Relaxed point defects in ZnHgTe2 (I-42d)

Each is one defect in a periodic cell, named by the atoms that it adds and removes. Nearby atoms may have rearranged, and its site needn't be the most stable one. Unless it was free, the lattice is the bulk crystal's, which may come from another functional.

Hg in place of one Te atom (Hg13Te23Zn12, charge -4), relaxed in r2SCAN:
48
Lattice="3.1752 -9.5256 -6.2993 3.1752 9.5256 -6.2993 9.5256 -3.1752 6.2993" pbc="T T T"
Hg 6.752 1.419 -10.627
Zn 6.29 -3.01 -9.399
Zn 6.145 3.311 -9.189
Te 8.097 -1.718 -7.952
Te 4.858 -4.567 -7.82
Te 4.629 1.8 -7.585
Zn 3.224 -3.162 -6.361
Hg 6.523 -0.047 -6.395
Hg 5.536 -7.374 -6.345
Zn 9.397 -3.27 -6.255
Hg 6.455 6.315 -6.136
Te 7.965 -5.006 -4.883
Te 14.639 -4.532 -4.827
Te 4.698 -1.593 -4.794
Te 10.97 -1.645 -4.731
Te 8.166 1.589 -4.712
Te 4.511 4.811 -4.656
Hg 6.193 -8.954 -3.739
Hg 6.424 -3.34 -3.271
Zn 9.427 -6.342 -3.155
Zn 3.312 -0.044 -3.182
Zn 9.581 -0.038 -3.159
Hg 12.818 -3.134 -3.121
Hg 12.574 3.141 -3.123
Hg 6.365 3.209 -3.137
Zn 9.487 6.347 -3.131
Te 1.722 -1.579 -1.693
Te 11.106 -11.325 -1.565
Te 11.141 -4.927 -1.627
Te 7.983 -1.528 -1.637
Te 4.859 1.392 -1.606
Te 8.009 -7.846 -1.525
Te 4.789 -4.943 -1.521
Te 11.04 1.419 -1.498
Te 7.948 4.906 -1.521
Zn 0.425 0.17 -0.285
Zn 6.377 -0.13 -0.084
Zn 6.442 -6.416 -0.028
Hg 9.589 -3.217 0.027
Hg 9.623 -9.499 0.1
Zn 12.527 0.009 0.198
Hg 9.553 3.255 0.348
Te 11.296 -7.806 1.647
Te 7.745 -4.751 1.569
Te 5.007 -1.579 1.608
Te 7.664 1.516 1.6
Te 11.163 -1.611 1.759
Hg 9.429 0.167 3.343

Hg in place of one Te atom (Hg13Te23Zn12, charge +1, atomic moments summing to 0.5 μB), loosely relaxed in r2SCAN:
48
Lattice="3.1752 -9.5256 -6.2993 3.1752 9.5256 -6.2993 9.5256 -3.1752 6.2993" pbc="T T T"
Zn 6.335 -3.204 -9.437
Zn 6.234 3.313 -9.204
Te 4.702 -4.649 -7.878
Te 7.937 -1.769 -7.891
Te 4.765 1.672 -7.841
Hg 6.682 -6.114 -6.594
Zn 3.173 -3.197 -6.267
Zn 9.512 -3.179 -6.301
Hg 6.396 -0.077 -6.256
Hg 12.685 -0.073 -6.218
Zn 9.544 3.135 -6.237
Hg 6.332 6.351 -6.204
Hg 4.351 -8.097 -4.76
Te 14.443 -4.791 -4.722
Te 4.573 -1.594 -4.704
Te 10.918 -1.62 -4.684
Te 8.088 1.559 -4.693
Te 4.572 4.718 -4.707
Te 8.102 -4.748 -4.636
Hg 12.677 -3.217 -3.154
Zn 3.091 -0.031 -3.169
Zn 9.424 6.338 -3.187
Hg 6.281 -9.275 -3.067
Zn 9.554 -6.375 -3.114
Hg 6.291 -3.134 -3.096
Zn 9.494 -0.022 -3.117
Hg 12.692 3.135 -3.141
Hg 6.345 3.156 -3.14
Te 11.011 -11.277 -1.636
Te 1.567 -1.463 -1.562
Te 4.752 1.327 -1.585
Te 11.104 1.398 -1.571
Te 7.907 4.898 -1.556
Te 8.023 -7.746 -1.459
Te 4.795 -4.934 -1.504
Te 11.126 -4.946 -1.54
Te 7.929 -1.452 -1.536
Zn 12.518 6.261 -0.178
Hg 9.502 -3.226 0.035
Zn 6.338 -0.058 0.047
Zn 12.689 -0.019 -0.015
Hg 9.506 3.144 0.003
Te 11.328 -8.017 1.596
Te 7.756 -4.77 1.62
Te 11.255 -1.602 1.56
Te 4.828 -1.531 1.632
Te 7.749 1.579 1.576
Hg 9.472 -0.057 3.112

Hg in place of one Te atom (Hg13Te23Zn12, charge -1, atomic moments summing to 0.6 μB), relaxed in r2SCAN:
48
Lattice="3.1752 -9.5256 -6.2993 3.1752 9.5256 -6.2993 9.5256 -3.1752 6.2993" pbc="T T T"
Zn 6.399 -3.155 -9.451
Zn 6.472 3.056 -9.157
Hg 8.386 1.188 -9.056
Te 8.05 -1.704 -7.992
Te 4.819 -4.596 -7.902
Te 4.735 1.685 -7.725
Zn 9.526 -3.173 -6.365
Zn 3.236 -3.278 -6.28
Hg 6.43 -0.199 -6.26
Hg 12.689 -0.044 -6.261
Hg 6.441 -6.388 -6.179
Hg 6.414 6.466 -6.108
Hg 4.25 -7.915 -5.44
Te 14.432 -4.779 -4.732
Te 8.184 -4.725 -4.671
Te 4.603 -1.66 -4.677
Te 10.959 -1.646 -4.696
Te 8.147 1.542 -4.749
Te 4.606 4.74 -4.717
Hg 12.824 2.977 -3.173
Hg 6.367 3.102 -3.164
Zn 9.529 -6.389 -3.097
Hg 6.385 -3.213 -3.076
Hg 12.71 -3.202 -3.073
Zn 3.187 -0.013 -3.149
Zn 9.521 -0.05 -3.139
Te 10.964 -11.306 -1.718
Te 7.945 -7.862 -1.584
Te 1.6 -1.523 -1.633
Te 4.809 1.359 -1.585
Te 11.102 1.396 -1.564
Te 7.937 4.889 -1.608
Te 11.148 -4.998 -1.513
Te 7.969 -1.47 -1.51
Te 4.791 -4.847 -1.403
Zn 12.445 6.123 -0.317
Zn 6.483 -6.369 0.002
Zn 6.295 -0.129 0.047
Hg 9.476 3.144 0.045
Hg 9.537 -3.258 0.067
Zn 12.652 -0.012 0.054
Te 11.474 -8.193 1.609
Te 11.246 -1.605 1.626
Te 7.738 1.549 1.58
Te 7.815 -4.823 1.662
Te 4.745 -1.368 1.755
Zn 6.194 -3.156 2.98
Hg 9.512 0.027 3.218

Hg in place of one Te atom (Hg13Te23Zn12, charge -3, atomic moments summing to 0.6 μB), relaxed in r2SCAN:
48
Lattice="3.1752 -9.5256 -6.2993 3.1752 9.5256 -6.2993 9.5256 -3.1752 6.2993" pbc="T T T"
Hg 7.159 1.015 -10.275
Zn 6.386 -3.067 -9.369
Zn 6.293 3.144 -9.139
Te 8.116 -1.576 -8.051
Te 4.838 -4.575 -7.841
Te 4.643 1.755 -7.607
Hg 5.04 -7.436 -6.695
Zn 3.235 -3.219 -6.298
Zn 9.431 -3.112 -6.327
Hg 6.488 -0.125 -6.331
Hg 12.687 0.026 -6.225
Hg 6.468 6.332 -6.14
Te 8.06 -4.843 -4.891
Te 14.554 -4.648 -4.775
Te 4.656 -1.625 -4.726
Te 10.96 -1.626 -4.68
Te 8.134 1.57 -4.692
Te 4.559 4.778 -4.665
Hg 6.832 -8.001 -4.425
Hg 6.465 -3.301 -3.231
Zn 9.467 6.304 -3.204
Zn 9.433 -6.268 -3.117
Hg 12.772 -3.171 -3.084
Zn 3.262 -0.053 -3.129
Zn 9.542 -0.029 -3.107
Hg 12.741 3.02 -3.134
Hg 6.328 3.131 -3.091
Te 11.016 -11.306 -1.602
Te 1.658 -1.574 -1.622
Te 7.951 -1.498 -1.556
Te 7.906 4.93 -1.551
Te 7.956 -7.829 -1.534
Te 4.826 -4.93 -1.496
Te 11.149 -4.948 -1.55
Te 4.775 1.398 -1.55
Te 11.059 1.431 -1.492
Zn 0.152 0.076 -0.213
Zn 6.446 -6.409 0.024
Zn 6.286 -0.14 -0.01
Hg 9.564 -3.211 0.053
Zn 12.549 0.007 0.176
Hg 9.478 3.251 0.197
Te 11.409 -8.053 1.634
Te 7.816 -4.82 1.63
Te 7.65 1.582 1.587
Te 11.177 -1.604 1.746
Te 4.875 -1.534 1.72
Hg 9.402 0.146 3.28

Zn in place of one Te atom (Hg12Te23Zn13, charge +2), relaxed in r2SCAN:
48
Lattice="3.1752 -9.5256 -6.2993 3.1752 9.5256 -6.2993 9.5256 -3.1752 6.2993" pbc="T T T"
Zn 6.351 -3.187 -9.471
Hg 9.717 -0.12 -9.277
Zn 6.02 3.548 -9.104
Te 4.764 -4.626 -7.873
Te 7.893 -1.704 -7.9
Te 4.745 1.714 -7.848
Hg 6.602 -6.223 -6.483
Zn 9.494 -3.159 -6.335
Zn 3.215 -3.147 -6.334
Zn 9.514 3.16 -6.286
Hg 12.643 -0.06 -6.226
Hg 6.384 0.025 -6.213
Hg 6.323 6.306 -6.191
Zn 5.168 -8.421 -5.168
Te 8.089 -4.72 -4.681
Te 14.451 -4.733 -4.695
Te 4.586 -1.566 -4.742
Te 10.892 -1.591 -4.711
Te 8.101 1.615 -4.693
Te 4.57 4.724 -4.707
Zn 9.55 -6.347 -3.177
Hg 12.651 -3.144 -3.156
Zn 3.133 0.014 -3.2
Hg 12.666 3.135 -3.205
Hg 6.322 -3.084 -3.135
Zn 9.516 0.025 -3.132
Hg 6.375 3.217 -3.129
Zn 9.534 6.346 -3.143
Te 11.101 -11.228 -1.584
Te 7.963 -7.737 -1.563
Te 4.796 -4.88 -1.552
Te 11.127 -4.933 -1.591
Te 1.637 -1.489 -1.611
Te 7.969 -1.435 -1.568
Te 4.794 1.359 -1.619
Te 11.109 1.447 -1.574
Te 7.935 4.953 -1.561
Zn 12.512 6.093 -0.262
Hg 9.546 -3.208 0.01
Zn 6.406 -0.01 -0.018
Zn 12.668 -0.007 -0.022
Hg 9.525 3.189 0.007
Te 11.296 -7.954 1.502
Te 4.951 -1.596 1.544
Te 7.768 -4.754 1.565
Te 11.252 -1.578 1.562
Te 7.778 1.602 1.559
Hg 9.526 0.011 3.115

Zn in place of one Te atom (Hg12Te23Zn13, charge -2), relaxed in r2SCAN:
48
Lattice="3.1752 -9.5256 -6.2993 3.1752 9.5256 -6.2993 9.5256 -3.1752 6.2993" pbc="T T T"
Zn 6.377 -3.165 -9.462
Zn 6.493 2.98 -9.199
Te 8.078 -1.657 -8.079
Te 4.933 -4.646 -7.853
Te 4.738 1.664 -7.758
Zn 9.557 -3.123 -6.436
Zn 3.306 -3.286 -6.337
Hg 6.468 -0.201 -6.304
Hg 6.245 -6.736 -5.794
Zn 4.11 -7.899 -5.127
Te 14.439 -4.816 -4.802
Te 8.217 -4.729 -4.827
Te 8.176 1.554 -4.784
Te 4.628 4.761 -4.762
Te 4.644 -1.655 -4.705
Te 11.007 -1.623 -4.75
Zn 9.549 -6.309 -3.194
Hg 6.476 -3.26 -3.178
Hg 12.758 -3.241 -3.151
Zn 3.256 0.006 -3.159
Zn 9.566 -0.036 -3.184
Hg 6.375 3.107 -3.181
Hg 5.399 -8.24 -2.866
Te 11.018 -11.293 -1.772
Te 7.973 4.912 -1.661
Te 7.994 -7.795 -1.61
Te 8.003 -1.47 -1.573
Te 1.58 -1.404 -1.621
Te 4.819 1.422 -1.595
Te 11.146 1.412 -1.612
Te 11.183 -5 -1.548
Te 4.805 -4.844 -1.478
Hg 9.589 -9.585 -0.014
Zn 6.484 -6.331 -0.017
Hg 9.59 -3.229 0.023
Zn 6.309 -0.11 -0.044
Zn 12.674 -0.011 0.024
Hg 9.477 3.125 0.016
Hg 3.22 -3.037 0.097
Te 11.515 -8.177 1.579
Te 7.85 -4.794 1.619
Te 11.275 -1.589 1.611
Te 7.744 1.534 1.55
Te 4.77 -1.371 1.667
Zn 6.226 -3.117 2.942
Hg 9.713 -6.472 3.129
Hg 9.569 0.103 3.237
Zn 9.376 -3.164 6.16

Zn in place of one Te atom (Hg12Te23Zn13, charge -4), relaxed in r2SCAN:
48
Lattice="3.1752 -9.5256 -6.2993 3.1752 9.5256 -6.2993 9.5256 -3.1752 6.2993" pbc="T T T"
Zn 6.32 3.158 -9.454
Zn 6.305 -3.04 -9.431
Te 4.857 -4.562 -7.852
Te 8.063 -1.786 -7.885
Te 4.712 1.829 -7.692
Zn 3.221 -3.153 -6.385
Hg 6.496 -0.024 -6.396
Zn 9.474 -3.274 -6.241
Hg 5.609 -7.22 -6.139
Te 8.005 -4.979 -4.889
Te 14.667 -4.493 -4.814
Te 4.69 -1.587 -4.795
Te 11.007 -1.612 -4.751
Te 8.178 1.608 -4.743
Te 4.572 4.839 -4.7
Zn 3.906 -8.159 -4.387
Hg 6.077 -9.211 -3.647
Hg 6.445 -3.327 -3.269
Zn 9.448 -6.342 -3.176
Zn 3.305 -0.03 -3.188
Zn 9.613 -0.001 -3.185
Hg 12.672 3.177 -3.151
Hg 12.83 -3.112 -3.117
Hg 6.374 3.211 -3.138
Te 11.142 -4.906 -1.651
Te 1.692 -1.487 -1.661
Te 7.997 -1.484 -1.667
Te 11.127 -11.295 -1.597
Te 7.965 -7.853 -1.612
Te 4.775 -4.945 -1.593
Te 4.817 1.444 -1.603
Te 11.096 1.454 -1.533
Te 7.997 4.913 -1.544
Zn 0.412 0.269 -0.198
Zn 6.438 -6.389 -0.088
Zn 6.389 -0.068 -0.123
Hg 9.608 -9.459 0.017
Hg 9.593 -3.183 0.009
Hg 3.329 -3.174 0.073
Zn 12.619 0.022 0.124
Hg 9.626 3.278 0.327
Te 7.773 -4.759 1.532
Te 11.315 -7.833 1.589
Te 5.035 -1.551 1.573
Te 7.712 1.551 1.561
Te 11.219 -1.58 1.69
Zn 6.351 -3.167 3.129
Hg 9.467 0.158 3.291

Zn in place of one Te atom (Hg12Te23Zn13, charge +1, atomic moments summing to 0.6 μB), relaxed in r2SCAN:
48
Lattice="3.1752 -9.5256 -6.2993 3.1752 9.5256 -6.2993 9.5256 -3.1752 6.2993" pbc="T T T"
Zn 6.386 -3.155 -9.473
Hg 9.345 0.096 -9.457
Zn 6.056 3.565 -9.067
Te 4.751 -4.548 -7.925
Te 7.926 -1.766 -7.85
Te 4.782 1.703 -7.829
Hg 6.237 -6.411 -6.402
Zn 9.499 -3.232 -6.31
Zn 3.2 -3.14 -6.34
Hg 12.615 -0.057 -6.243
Hg 6.419 -0.042 -6.198
Hg 6.446 6.351 -6.115
Zn 5.034 -8.354 -5.192
Te 8.037 -4.837 -4.775
Te 14.482 -4.711 -4.722
Te 4.589 -1.591 -4.723
Te 10.892 -1.622 -4.704
Te 8.123 1.613 -4.703
Te 4.602 4.749 -4.719
Zn 9.503 -6.348 -3.173
Hg 6.409 -3.154 -3.203
Zn 3.2 0.041 -3.18
Hg 12.677 -3.151 -3.148
Zn 9.524 0.019 -3.134
Hg 6.377 3.209 -3.127
Te 11.129 -11.202 -1.592
Te 7.943 -7.799 -1.591
Te 11.108 -4.929 -1.6
Te 1.695 -1.474 -1.583
Te 7.968 -1.448 -1.579
Te 4.823 1.399 -1.61
Te 11.134 1.435 -1.568
Te 7.968 4.943 -1.57
Te 4.838 -4.863 -1.53
Zn 12.549 6.129 -0.284
Zn 6.399 -6.385 0.001
Hg 9.564 -3.185 0.014
Zn 6.38 -0.048 -0.028
Zn 12.701 -0.016 -0.005
Hg 9.531 3.176 0.012
Te 11.31 -7.973 1.516
Te 7.76 1.604 1.541
Te 7.8 -4.756 1.576
Te 11.269 -1.57 1.582
Te 4.966 -1.527 1.652
Hg 9.533 -6.373 3.124
Hg 9.534 0.072 3.102
Zn 6.388 -3.172 3.158

Zn in place of one Te atom (Hg12Te23Zn13, charge -1, atomic moments summing to 0.6 μB), relaxed in r2SCAN:
48
Lattice="3.1752 -9.5256 -6.2993 3.1752 9.5256 -6.2993 9.5256 -3.1752 6.2993" pbc="T T T"
Zn 6.418 -3.114 -9.485
Hg 8.491 1.197 -9.152
Zn 6.496 3.05 -9.172
Te 8.082 -1.666 -8.031
Te 4.879 -4.587 -7.933
Te 4.758 1.678 -7.759
Zn 9.503 -3.186 -6.384
Zn 3.272 -3.282 -6.334
Hg 6.45 -0.188 -6.284
Hg 12.692 -0.087 -6.282
Zn 3.161 3.166 -6.273
Hg 6.235 -6.624 -6.197
Zn 4.212 -7.799 -5.186
Te 8.112 -4.825 -4.807
Te 14.513 -4.716 -4.793
Te 8.156 1.561 -4.761
Te 4.628 -1.666 -4.713
Te 10.954 -1.663 -4.712
Te 4.634 4.762 -4.746
Zn 9.524 -6.367 -3.179
Hg 6.442 -3.255 -3.16
Zn 3.233 -0.017 -3.172
Zn 9.547 -0.023 -3.165
Hg 6.384 3.139 -3.164
Hg 12.749 -3.228 -3.124
Te 11.047 -11.265 -1.731
Te 7.955 -7.834 -1.606
Te 11.161 -5.01 -1.566
Te 1.637 -1.467 -1.617
Te 7.991 -1.48 -1.569
Te 4.841 1.369 -1.61
Te 11.141 1.412 -1.588
Te 7.97 4.924 -1.628
Te 4.818 -4.841 -1.44
Zn 6.49 -6.349 0.003
Hg 9.593 -3.235 0.016
Zn 6.34 -0.13 0.007
Hg 9.536 3.193 0.021
Hg 3.271 -3.043 0.176
Te 7.779 1.574 1.522
Te 11.503 -8.2 1.572
Te 7.864 -4.802 1.629
Te 11.284 -1.598 1.604
Te 4.804 -1.362 1.734
Zn 6.268 -3.135 2.979
Hg 9.688 -6.496 3.139
Hg 9.552 0.082 3.176
Zn 9.467 -3.174 6.07

Zn in place of one Te atom (Hg12Te23Zn13, charge -3, atomic moments summing to 0.6 μB), relaxed in r2SCAN:
48
Lattice="3.1752 -9.5256 -6.2993 3.1752 9.5256 -6.2993 9.5256 -3.1752 6.2993" pbc="T T T"
Zn 6.36 -3.071 -9.383
Zn 6.265 3.113 -9.337
Te 8.113 -1.695 -7.957
Te 4.918 -4.626 -7.802
Te 4.695 1.766 -7.666
Zn 3.261 -3.205 -6.37
Hg 6.496 -0.087 -6.351
Hg 5.561 -7.508 -6.306
Zn 9.432 -3.243 -6.275
Te 7.998 -4.977 -4.909
Te 14.634 -4.575 -4.783
Te 4.678 -1.618 -4.761
Te 10.982 -1.63 -4.736
Te 8.179 1.597 -4.749
Te 4.589 4.822 -4.702
Zn 3.882 -8.177 -4.387
Hg 6.2 -8.826 -3.531
Hg 6.468 -3.331 -3.266
Zn 9.506 -6.287 -3.21
Zn 3.293 -0.026 -3.179
Zn 9.594 -0.004 -3.172
Hg 6.397 3.204 -3.155
Hg 12.813 -3.138 -3.13
Te 11.069 -11.23 -1.68
Te 4.773 -4.941 -1.58
Te 11.186 -4.93 -1.625
Te 7.996 -1.493 -1.641
Te 1.644 -1.445 -1.631
Te 4.849 1.427 -1.619
Te 11.125 1.45 -1.557
Te 7.98 4.942 -1.561
Te 8.076 -7.752 -1.526
Zn 0.182 0.267 -0.226
Zn 6.436 -6.35 -0.052
Zn 6.382 -0.088 -0.086
Hg 9.616 -3.19 -0.007
Hg 9.597 -9.516 0.077
Hg 3.281 -3.155 0.06
Zn 12.624 0.026 0.121
Hg 9.619 3.27 0.169
Te 7.757 1.587 1.526
Te 11.345 -7.901 1.61
Te 7.793 -4.737 1.552
Te 4.926 -1.498 1.596
Te 11.232 -1.582 1.68
Hg 9.546 -6.345 3.13
Zn 6.301 -3.152 3.069
Hg 9.526 0.198 3.242

Te in place of one Hg atom (Hg23Te49Zn24, charge +2), relaxed in r2SCAN:
96
Lattice="-9.5256 -9.5256 -6.2993 9.5256 -9.5256 -6.2993 6.3504 -6.3504 12.5985" pbc="T T T"
Te 1.417 -17.438 -11.052
Zn 0.058 -15.808 -9.487
Te -1.687 -17.232 -7.969
Te 1.601 -14.413 -7.885
Zn 3.221 -15.819 -6.376
Te 0.017 -19.057 -6.3
Hg 0.012 -12.665 -6.307
Hg 6.339 -12.724 -6.328
Zn 3.18 -9.539 -6.308
Te 8.111 -11.128 -4.762
Te 4.635 -20.647 -4.709
Te 4.596 -14.293 -4.719
Te -1.757 -14.246 -4.728
Te -4.586 -11.112 -4.743
Te 1.751 -11.099 -4.725
Te -1.747 -7.934 -4.724
Te 4.59 -7.931 -4.733
Te 1.804 -17.356 -4.642
Hg 6.26 -9.648 -3.257
Hg -6.242 -9.384 -3.264
Hg 6.359 -15.901 -3.175
Zn 3.151 -12.7 -3.171
Zn 9.477 -12.74 -3.19
Zn -3.151 -6.331 -3.165
Zn 3.212 -19.114 -3.121
Zn -3.18 -12.666 -3.127
Hg -0.002 -9.512 -3.148
Zn 3.174 -6.354 -3.134
Hg -0.132 -15.772 -3.018
Te 11.236 -11.336 -1.667
Te 4.764 -17.625 -1.584
Te 7.95 -14.159 -1.59
Te -4.747 -14.129 -1.576
Te 1.611 -14.127 -1.558
Te -1.572 -11.273 -1.573
Te 4.723 -11.285 -1.565
Te -4.709 -7.763 -1.558
Te 1.587 -7.765 -1.572
Te -1.575 -4.925 -1.574
Te 4.775 -4.927 -1.578
Te 1.608 -20.473 -1.54
Zn 6.315 -12.768 -0.082
Hg 3.212 -22.254 0.017
Zn 6.366 -19.055 -0.018
Hg 3.191 -15.892 0.02
Hg 9.525 -15.925 -0.004
Zn -0.002 -12.703 -0.001
Hg -3.132 -9.537 0.024
Hg 3.133 -9.518 0.019
Zn 0.006 -6.342 -0.003
Hg 3.173 -3.172 -0.009
Zn -6.278 -12.745 0.065
Zn 6.303 -6.313 0.067
Te 4.923 -20.62 1.571
Te 1.428 -17.461 1.577
Te 7.77 -17.476 1.57
Te -1.412 -14.286 1.574
Te 4.936 -14.278 1.58
Te 11.294 -14.328 1.556
Te 1.416 -11.125 1.58
Te -1.399 -7.935 1.574
Te 4.905 -7.937 1.582
Te 1.442 -4.763 1.579
Te 7.727 -11.23 1.654
Hg 9.563 -19.031 3.122
Zn 0.01 -15.871 3.148
Zn 6.365 -15.88 3.133
Zn 0.008 -9.529 3.149
Hg 3.179 -19.029 3.158
Zn 12.726 -15.893 3.158
Hg -3.137 -12.715 3.181
Hg 3.158 -12.701 3.158
Zn 6.315 -9.479 3.175
Hg 3.163 -6.352 3.185
Hg 9.66 -12.811 3.265
Te -1.572 -17.3 4.715
Te 4.773 -17.286 4.715
Te 11.124 -17.297 4.724
Te 1.592 -14.455 4.726
Te 7.928 -14.461 4.734
Te 14.299 -14.457 4.718
Te 4.78 -10.967 4.716
Te -1.572 -10.946 4.726
Te 1.6 -8.122 4.727
Te 7.918 -8.113 4.76
Zn -3.155 -15.879 6.274
Zn 3.195 -15.862 6.288
Hg 0.033 -12.681 6.287
Hg 6.356 -12.697 6.325
Zn 3.206 -9.528 6.289
Zn 9.526 -9.533 6.328
Hg 6.338 -6.346 6.36
Te 1.774 -11.105 7.864
Te 8.108 -11.116 7.888
Te 4.606 -7.957 7.886
Hg 6.361 -9.529 9.462
